Relaxed surfaces of PtPd2Si (Pnma)

Miller indices refer to the conventional cell with roughly a = 5.7 Å, b = 7.6 Å, c = 5.3 Å. A slab's termination, or an adsorbate's site, needn't be the most stable one. Unless it was free, the lattice is the bulk crystal's, which may come from another functional.

A (010) slab (16 Pd, 8 Pt and 8 Si atoms), relaxed in r2SCAN:
32
Lattice="5.4049 0 0 0 5.6666 0 0 0 28.7626" pbc="T T F"
Pd 1.011 1.777 7.304
Pd 1.691 4.61 7.304
Pt 4.828 0.019 8.608
Si 2.602 0.623 8.646
Pt 3.279 2.852 8.608
Si 0.101 3.456 8.646
Pd 0.976 1.845 10.187
Pd 1.727 4.679 10.187
Pd 3.688 1.029 10.96
Pd 4.419 3.863 10.96
Pt 0.487 0.029 12.474
Si 5.33 2.299 12.469
Pt 2.216 2.863 12.474
Si 2.777 5.132 12.469
Pd 3.694 1.028 13.991
Pd 4.413 3.861 13.991
Pd 0.992 1.805 14.771
Pd 1.711 4.639 14.771
Si 2.628 0.534 16.294
Pt 3.189 2.804 16.289
Si 0.075 3.367 16.294
Pt 4.918 5.637 16.289
Pd 0.986 1.804 17.803
Pd 1.717 4.637 17.803
Pd 3.678 0.988 18.576
Pd 4.429 3.821 18.576
Si 5.304 2.21 20.117
Si 2.803 5.043 20.117
Pt 2.125 2.814 20.154
Pt 0.577 5.647 20.154
Pd 3.714 1.057 21.458
Pd 4.394 3.89 21.458

A (010) slab with H added as an adsorbate (1 H, 32 Pd, 16 Pt and 16 Si atoms), relaxed in r2SCAN with the first 32 atoms held:
65
Lattice="5.4049 5.6666 0 -5.4049 5.6666 0 0 0 28.7626" pbc="T T F"
Pd 1.011 1.777 6.054
Pd -3.714 4.61 6.054
Pd 1.691 4.61 6.054
Pd 1.011 7.443 6.054
Pt -2.125 2.852 7.358
Si 0.101 3.456 7.396
Pt -0.577 5.686 7.358
Pt 4.828 5.686 7.358
Si -2.803 6.29 7.396
Si 2.602 6.29 7.396
Pt -2.125 8.519 7.358
Si 0.101 9.123 7.396
Pd 0.976 1.845 8.937
Pd -3.678 4.679 8.937
Pd 1.727 4.679 8.937
Pd 0.976 7.512 8.937
Pd -0.986 3.863 9.71
Pd -1.717 6.696 9.71
Pd 3.688 6.696 9.71
Pd -0.986 9.529 9.71
Si -0.075 2.299 11.219
Pt 2.216 2.863 11.224
Si -2.628 5.132 11.219
Si 2.777 5.132 11.219
Pt -4.918 5.696 11.224
Pt 0.487 5.696 11.224
Si -0.075 7.966 11.219
Pt 2.216 8.529 11.224
Pd -0.992 3.861 12.741
Pd -1.711 6.695 12.741
Pd 3.694 6.695 12.741
Pd -0.992 9.528 12.741
Pd 0.99 1.802 13.52
Pd -3.693 4.633 13.52
Pd 1.709 4.64 13.519
Pd 0.995 7.477 13.525
Pt -2.218 2.795 15.037
Si 0.071 3.373 15.033
Pt -0.471 5.649 15.039
Pt 4.922 5.63 15.034
Si -2.77 6.2 15.028
Si 2.633 6.195 15.046
Pt -2.214 8.474 15.03
Si 0.076 9.023 15.057
Pd 0.991 1.808 16.536
Pd -3.684 4.627 16.553
Pd 1.721 4.642 16.556
Pd 1.002 7.477 16.599
Pd -0.977 3.815 17.314
Pd -1.732 6.65 17.304
Pd 3.68 6.658 17.335
Pd -0.972 9.489 17.325
Si -2.621 5.027 18.806
Si -0.082 2.222 18.85
Pt 2.131 2.836 18.882
Si 2.793 5.07 18.88
Pt 0.542 5.601 18.923
Pt -4.842 5.652 18.887
Si -0.185 7.825 18.868
Pt 2.031 8.467 19.012
Pd -1.08 3.864 20.217
Pd -1.764 6.687 20.198
Pd 3.766 6.714 20.247
Pd -1.011 9.554 20.196
H 2.841 8.353 20.596

A (010) slab with S added as an adsorbate (32 Pd, 16 Pt, 1 S and 16 Si atoms), relaxed in r2SCAN with the first 32 atoms held:
65
Lattice="5.4049 5.6666 0 -5.4049 5.6666 0 0 0 28.7626" pbc="T T F"
Pd 1.011 1.777 6.054
Pd -3.714 4.61 6.054
Pd 1.691 4.61 6.054
Pd 1.011 7.443 6.054
Pt -2.125 2.852 7.358
Si 0.101 3.456 7.396
Pt -0.577 5.686 7.358
Pt 4.828 5.686 7.358
Si -2.803 6.29 7.396
Si 2.602 6.29 7.396
Pt -2.125 8.519 7.358
Si 0.101 9.123 7.396
Pd 0.976 1.845 8.937
Pd -3.678 4.679 8.937
Pd 1.727 4.679 8.937
Pd 0.976 7.512 8.937
Pd -0.986 3.863 9.71
Pd -1.717 6.696 9.71
Pd 3.688 6.696 9.71
Pd -0.986 9.529 9.71
Si -0.075 2.299 11.219
Pt 2.216 2.863 11.224
Si -2.628 5.132 11.219
Si 2.777 5.132 11.219
Pt -4.918 5.696 11.224
Pt 0.487 5.696 11.224
Si -0.075 7.966 11.219
Pt 2.216 8.529 11.224
Pd -0.992 3.861 12.741
Pd -1.711 6.695 12.741
Pd 3.694 6.695 12.741
Pd -0.992 9.528 12.741
Pd 0.997 1.796 13.517
Pd -3.701 4.649 13.532
Pd 1.714 4.634 13.513
Pd 0.989 7.484 13.522
Pt -2.234 2.817 15.037
Si 0.067 3.373 15.004
Pt 4.903 5.617 15.039
Pt -0.475 5.651 15.032
Si 2.617 6.216 15.02
Pt -2.196 8.479 15.041
Si -2.768 6.201 15.05
Si 0.092 9.033 15.081
Pd 0.982 1.781 16.509
Pd 1.727 4.645 16.528
Pd -3.688 4.665 16.619
Pd 0.998 7.48 16.576
Pd -0.92 3.78 17.285
Pd 3.687 6.638 17.322
Pd -1.708 6.688 17.303
Pd -0.937 9.522 17.403
Si -0.064 2.066 18.772
Pt 2.122 2.824 18.819
Si -2.391 4.951 18.801
Si 2.726 5.071 18.841
Pt 0.519 5.718 18.863
Pt 2.158 8.418 18.92
Si -0.12 7.959 18.987
Pt -4.57 5.572 19.204
Pd -0.86 3.778 20.152
Pd -1.775 6.707 20.188
Pd 3.734 6.698 20.23
Pd -1.233 9.533 20.338
S -0.005 11.204 21.426

A (010) slab with S added as an adsorbate (32 Pd, 16 Pt, 1 S and 16 Si atoms), relaxed in r2SCAN with the first 32 atoms held:
65
Lattice="5.4049 5.6666 0 -5.4049 5.6666 0 0 0 28.7626" pbc="T T F"
Pd 1.011 1.777 6.054
Pd -3.714 4.61 6.054
Pd 1.691 4.61 6.054
Pd 1.011 7.443 6.054
Pt -2.125 2.852 7.358
Si 0.101 3.456 7.396
Pt -0.577 5.686 7.358
Pt 4.828 5.686 7.358
Si -2.803 6.29 7.396
Si 2.602 6.29 7.396
Pt -2.125 8.519 7.358
Si 0.101 9.123 7.396
Pd 0.976 1.845 8.937
Pd -3.678 4.679 8.937
Pd 1.727 4.679 8.937
Pd 0.976 7.512 8.937
Pd -0.986 3.863 9.71
Pd -1.717 6.696 9.71
Pd 3.688 6.696 9.71
Pd -0.986 9.529 9.71
Si -0.075 2.299 11.219
Pt 2.216 2.863 11.224
Si -2.628 5.132 11.219
Si 2.777 5.132 11.219
Pt -4.918 5.696 11.224
Pt 0.487 5.696 11.224
Si -0.075 7.966 11.219
Pt 2.216 8.529 11.224
Pd -0.992 3.861 12.741
Pd -1.711 6.695 12.741
Pd 3.694 6.695 12.741
Pd -0.992 9.528 12.741
Pd 0.993 1.798 13.523
Pd -3.703 4.634 13.524
Pd 1.712 4.644 13.515
Pd 0.995 7.484 13.528
Pt -2.205 2.81 15.043
Si 0.096 3.36 15.036
Pt -0.467 5.639 15.026
Si -2.76 6.212 15.007
Si 2.626 6.216 15.036
Pt -2.225 8.494 15.041
Pt 4.911 5.643 15.059
Si 0.069 9.041 15.058
Pd 1.731 4.66 16.548
Pd 0.988 1.768 16.588
Pd -3.661 4.658 16.553
Pd 1.008 7.494 16.581
Pd -0.929 3.806 17.301
Pd -1.711 6.702 17.26
Pd 3.675 6.715 17.368
Pd -0.953 9.542 17.355
Si -2.475 4.987 18.714
Si -0.182 7.846 18.831
Si -0.101 2.21 18.877
Pt 2.111 2.885 18.86
Si 2.787 5.112 18.873
Pt 0.546 5.64 18.907
Pt -4.685 5.686 19.043
Pt 2.074 8.428 19.075
Pd -1.793 6.698 20.139
Pd -1.009 3.876 20.219
Pd -1.103 9.498 20.245
Pd 3.794 6.689 20.27
S 1.174 9.803 20.856

A (010) slab (32 Pd, 16 Pt and 16 Si atoms), relaxed in r2SCAN with the first 32 atoms held:
64
Lattice="5.4049 5.6666 0 -5.4049 5.6666 0 0 0 28.7626" pbc="T T F"
Pd 1.011 1.777 6.054
Pd -3.714 4.61 6.054
Pd 1.691 4.61 6.054
Pd 1.011 7.443 6.054
Pt -2.125 2.852 7.358
Si 0.101 3.456 7.396
Pt -0.577 5.686 7.358
Pt 4.828 5.686 7.358
Si -2.803 6.29 7.396
Si 2.602 6.29 7.396
Pt -2.125 8.519 7.358
Si 0.101 9.123 7.396
Pd 0.976 1.845 8.937
Pd -3.678 4.679 8.937
Pd 1.727 4.679 8.937
Pd 0.976 7.512 8.937
Pd -0.986 3.863 9.71
Pd -1.717 6.696 9.71
Pd 3.688 6.696 9.71
Pd -0.986 9.529 9.71
Si -0.075 2.299 11.219
Pt 2.216 2.863 11.224
Si -2.628 5.132 11.219
Si 2.777 5.132 11.219
Pt -4.918 5.696 11.224
Pt 0.487 5.696 11.224
Si -0.075 7.966 11.219
Pt 2.216 8.529 11.224
Pd -0.992 3.861 12.741
Pd -1.711 6.695 12.741
Pd 3.694 6.695 12.741
Pd -0.992 9.528 12.741
Pd 0.992 1.805 13.519
Pd -3.695 4.639 13.52
Pd 1.709 4.639 13.519
Pd 0.993 7.472 13.519
Pt -2.217 2.806 15.037
Si 0.073 3.368 15.04
Pt -0.485 5.639 15.036
Pt 4.919 5.639 15.036
Si -2.775 6.201 15.042
Si 2.628 6.203 15.041
Pt -2.219 8.472 15.036
Si 0.071 9.035 15.039
Pd 0.984 1.804 16.55
Pd 1.716 4.639 16.55
Pd 0.985 7.473 16.548
Pd -3.688 4.638 16.552
Pd -0.974 3.821 17.324
Pd -1.727 6.655 17.321
Pd 3.677 6.654 17.323
Pd -0.975 9.487 17.323
Si -0.1 2.207 18.863
Pt 2.125 2.814 18.897
Si -2.604 5.043 18.861
Si 2.801 5.043 18.861
Pt -4.831 5.643 18.902
Pt 0.577 5.65 18.9
Si -0.101 7.878 18.865
Pt 2.126 8.479 18.9
Pd -1.009 3.891 20.199
Pd -1.695 6.721 20.202
Pd 3.712 6.722 20.203
Pd -1.018 9.554 20.206

A (011) slab (16 Pd, 8 Pt and 8 Si atoms), relaxed in r2SCAN:
32
Lattice="5.6666 0 0 0 9.349 0 0 0 21.9246" pbc="T T F"
Pd 1.059 0.73 7.333
Pd 1.774 5.405 7.333
Si 0.578 3.194 7.647
Si 2.255 7.869 7.647
Pd 3.835 0.257 7.78
Pd 4.665 4.932 7.78
Pt 2.862 2.861 7.924
Pt 5.637 7.536 7.924
Pt 5.568 1.849 9.475
Pt 2.931 6.524 9.475
Si 3.284 1.556 9.833
Pd 1.078 4.427 9.831
Si 5.216 6.231 9.833
Pd 1.755 9.102 9.831
Pd 3.896 4.001 10.393
Pd 4.604 8.675 10.393
Pd 1.771 2.198 11.531
Pd 1.063 6.873 11.531
Pd 4.588 1.772 12.093
Si 2.383 4.643 12.091
Pd 3.911 6.446 12.093
Si 0.45 9.317 12.091
Pt 0.098 4.35 12.449
Pt 2.735 9.024 12.449
Pt 2.804 3.338 14.001
Pt 0.029 8.013 14.001
Pd 1.002 1.267 14.145
Pd 1.831 5.942 14.145
Si 5.088 3.005 14.278
Si 3.412 7.68 14.278
Pd 3.892 0.795 14.592
Pd 4.607 5.469 14.592

A (011) slab with H added as an adsorbate (1 H, 32 Pd, 16 Pt and 16 Si atoms), relaxed in r2SCAN with the first 32 atoms held:
65
Lattice="5.6666 9.349 0 -5.6666 9.349 0 0 0 21.9246" pbc="T T F"
Pd 1.774 5.405 6.083
Pd -4.607 10.079 6.083
Pd 1.059 10.079 6.083
Pd 1.774 14.754 6.083
Si 0.578 3.194 6.397
Si -3.412 7.869 6.397
Si 2.255 7.869 6.397
Si 0.578 12.543 6.397
Pd -1.002 4.932 6.53
Pd -1.831 9.606 6.53
Pd 3.835 9.606 6.53
Pd -1.002 14.281 6.53
Pt -0.029 7.536 6.674
Pt -2.804 12.21 6.674
Pt 2.862 12.21 6.674
Pt -0.029 16.885 6.674
Pt -0.098 1.849 8.225
Pt -2.735 6.524 8.225
Pt 2.931 6.524 8.225
Pt -0.098 11.198 8.225
Pd 1.078 4.427 8.581
Si -0.45 6.231 8.583
Pd -3.911 9.102 8.581
Pd 1.755 9.102 8.581
Si -2.383 10.905 8.583
Si 3.284 10.905 8.583
Pd 1.078 13.776 8.581
Si -0.45 15.58 8.583
Pd -1.771 4.001 9.143
Pd -1.063 8.675 9.143
Pd 4.604 8.675 9.143
Pd -1.771 13.35 9.143
Pd 1.067 6.851 10.289
Pd -3.9 11.532 10.291
Pd 1.767 11.538 10.287
Pd 1.051 16.227 10.307
Si 2.382 4.619 10.848
Pd -1.751 6.438 10.837
Si -5.206 9.31 10.848
Si 0.442 9.299 10.85
Pd -1.074 11.113 10.845
Pd 4.582 11.114 10.835
Si 2.386 13.983 10.848
Pd -1.754 15.789 10.838
Pt 0.091 4.328 11.197
Pt -2.921 9.015 11.197
Pt 2.73 9.021 11.195
Pt 0.099 13.693 11.197
Pt -2.837 12.648 12.747
Pt 0.049 7.983 12.761
Pt 2.762 12.672 12.764
Pt -0.028 17.341 12.783
Pd 1.8 5.869 12.912
Pd -4.661 10.636 12.917
Pd 1.007 10.582 12.907
Pd 1.821 15.286 12.895
Si -0.624 3.009 13.028
Si 3.33 7.631 12.998
Si -2.239 7.66 13.019
Si -0.548 12.336 13.027
Pd -1.073 5.448 13.338
Pd -1.756 10.114 13.342
Pd -1.086 14.793 13.329
Pd 3.896 10.15 13.369
H -5.644 9.334 13.856

A (011) slab with H added as an adsorbate (1 H, 32 Pd, 16 Pt and 16 Si atoms), relaxed in r2SCAN with the first 32 atoms held:
65
Lattice="5.6666 9.349 0 -5.6666 9.349 0 0 0 21.9246" pbc="T T F"
Pd 1.774 5.405 6.083
Pd -4.607 10.079 6.083
Pd 1.059 10.079 6.083
Pd 1.774 14.754 6.083
Si 0.578 3.194 6.397
Si -3.412 7.869 6.397
Si 2.255 7.869 6.397
Si 0.578 12.543 6.397
Pd -1.002 4.932 6.53
Pd -1.831 9.606 6.53
Pd 3.835 9.606 6.53
Pd -1.002 14.281 6.53
Pt -0.029 7.536 6.674
Pt -2.804 12.21 6.674
Pt 2.862 12.21 6.674
Pt -0.029 16.885 6.674
Pt -0.098 1.849 8.225
Pt -2.735 6.524 8.225
Pt 2.931 6.524 8.225
Pt -0.098 11.198 8.225
Pd 1.078 4.427 8.581
Si -0.45 6.231 8.583
Pd -3.911 9.102 8.581
Pd 1.755 9.102 8.581
Si -2.383 10.905 8.583
Si 3.284 10.905 8.583
Pd 1.078 13.776 8.581
Si -0.45 15.58 8.583
Pd -1.771 4.001 9.143
Pd -1.063 8.675 9.143
Pd 4.604 8.675 9.143
Pd -1.771 13.35 9.143
Pd 1.065 6.857 10.286
Pd -3.884 11.547 10.291
Pd 1.771 11.534 10.285
Pd 1.067 16.218 10.281
Pd -1.75 6.436 10.837
Si -5.216 9.305 10.83
Pd 4.595 11.115 10.848
Si 2.393 13.979 10.849
Pd -1.756 15.79 10.832
Si 2.404 4.61 10.882
Si 0.438 9.299 10.851
Pd -1.077 11.117 10.853
Pt 0.113 4.336 11.206
Pt -2.931 9.016 11.201
Pt 2.729 9.014 11.188
Pt 0.105 13.698 11.189
Pt 0.023 17.366 12.749
Pt 0.031 8.002 12.765
Pt 2.744 12.685 12.776
Pd 1.838 5.933 12.901
Pd -4.719 10.627 12.912
Pd 0.999 10.582 12.907
Pt -2.814 12.696 12.861
Pd 1.823 15.297 12.896
Si -0.642 3.011 13.025
Si -2.248 7.661 13.021
Si 3.407 7.682 13.023
Si -0.513 12.361 13.025
Pd -1.065 5.456 13.334
Pd 3.849 10.135 13.34
Pd -1.054 14.832 13.32
Pd -1.759 10.102 13.386
H -3.189 11.157 13.77

A (011) slab with S added as an adsorbate (32 Pd, 16 Pt, 1 S and 16 Si atoms), relaxed in r2SCAN with the first 32 atoms held:
65
Lattice="5.6666 9.349 0 -5.6666 9.349 0 0 0 21.9246" pbc="T T F"
Pd 1.774 5.405 6.083
Pd -4.607 10.079 6.083
Pd 1.059 10.079 6.083
Pd 1.774 14.754 6.083
Si 0.578 3.194 6.397
Si -3.412 7.869 6.397
Si 2.255 7.869 6.397
Si 0.578 12.543 6.397
Pd -1.002 4.932 6.53
Pd -1.831 9.606 6.53
Pd 3.835 9.606 6.53
Pd -1.002 14.281 6.53
Pt -0.029 7.536 6.674
Pt -2.804 12.21 6.674
Pt 2.862 12.21 6.674
Pt -0.029 16.885 6.674
Pt -0.098 1.849 8.225
Pt -2.735 6.524 8.225
Pt 2.931 6.524 8.225
Pt -0.098 11.198 8.225
Pd 1.078 4.427 8.581
Si -0.45 6.231 8.583
Pd -3.911 9.102 8.581
Pd 1.755 9.102 8.581
Si -2.383 10.905 8.583
Si 3.284 10.905 8.583
Pd 1.078 13.776 8.581
Si -0.45 15.58 8.583
Pd -1.771 4.001 9.143
Pd -1.063 8.675 9.143
Pd 4.604 8.675 9.143
Pd -1.771 13.35 9.143
Pd 1.051 6.874 10.286
Pd -3.9 11.546 10.281
Pd 1.77 11.541 10.277
Pd 1.061 16.212 10.292
Si 2.396 4.705 10.825
Pd -1.775 6.414 10.838
Pd -1.095 11.107 10.835
Pd -1.052 1.747 10.864
Pd 3.946 6.512 10.866
Si -5.224 9.251 10.878
Si 0.405 9.273 10.887
Si 2.38 13.933 10.858
Pt 0.117 4.344 11.206
Pt -2.915 9.003 11.173
Pt 2.699 9.039 11.199
Pt 0.073 13.679 11.18
Pt -2.99 12.744 12.738
Pt -0.16 8.009 12.789
Pt 2.798 12.594 12.756
Pd 1.787 6.027 12.906
Pd -4.681 10.591 12.91
Pd 0.912 10.598 12.888
Pd 1.778 15.144 12.885
Pt 0.075 17.296 12.867
Si -0.58 3.023 13.043
Si 3.411 7.698 13.039
Si -0.69 12.361 12.996
Si -2.451 7.649 13.093
Pd -1.117 5.439 13.333
Pd -1.104 14.783 13.325
Pd 3.869 10.085 13.364
Pd -1.863 10.259 13.389
S -3.798 8.837 14.429

A (011) slab with S added as an adsorbate (32 Pd, 16 Pt, 1 S and 16 Si atoms), relaxed in r2SCAN with the first 32 atoms held:
65
Lattice="5.6666 9.349 0 -5.6666 9.349 0 0 0 21.9246" pbc="T T F"
Pd 1.774 5.405 6.083
Pd -4.607 10.079 6.083
Pd 1.059 10.079 6.083
Pd 1.774 14.754 6.083
Si 0.578 3.194 6.397
Si -3.412 7.869 6.397
Si 2.255 7.869 6.397
Si 0.578 12.543 6.397
Pd -1.002 4.932 6.53
Pd -1.831 9.606 6.53
Pd 3.835 9.606 6.53
Pd -1.002 14.281 6.53
Pt -0.029 7.536 6.674
Pt -2.804 12.21 6.674
Pt 2.862 12.21 6.674
Pt -0.029 16.885 6.674
Pt -0.098 1.849 8.225
Pt -2.735 6.524 8.225
Pt 2.931 6.524 8.225
Pt -0.098 11.198 8.225
Pd 1.078 4.427 8.581
Si -0.45 6.231 8.583
Pd -3.911 9.102 8.581
Pd 1.755 9.102 8.581
Si -2.383 10.905 8.583
Si 3.284 10.905 8.583
Pd 1.078 13.776 8.581
Si -0.45 15.58 8.583
Pd -1.771 4.001 9.143
Pd -1.063 8.675 9.143
Pd 4.604 8.675 9.143
Pd -1.771 13.35 9.143
Pd 1.066 6.865 10.28
Pd -3.898 11.541 10.272
Pd 1.765 11.542 10.277
Pd 1.061 16.196 10.289
Si 2.39 4.639 10.846
Pd -1.754 6.449 10.841
Si -5.216 9.307 10.835
Si 0.447 9.314 10.829
Pd 4.592 11.118 10.837
Si 2.401 13.985 10.844
Pd -1.748 15.791 10.826
Pd -1.08 11.126 10.893
Pt 0.101 4.346 11.204
Pt -2.929 9.027 11.19
Pt 2.739 9.025 11.171
Pt 0.128 13.669 11.24
Pt -0.024 7.96 12.707
Pt -2.937 12.662 12.745
Pt 2.798 12.653 12.733
Pt 0.029 17.355 12.75
Pd 1.82 5.949 12.891
Pd 1.085 10.505 12.886
Pd -4.683 10.589 12.89
Pd 1.811 15.265 12.913
Si -0.583 2.991 13.021
Si -2.318 7.666 13.023
Si 3.396 7.698 13.006
Si -0.667 12.475 13.099
Pd -1.095 5.436 13.336
Pd 3.899 10.116 13.341
Pd -1.078 14.868 13.338
Pd -1.822 10.042 13.403
S -0.211 11.235 14.762
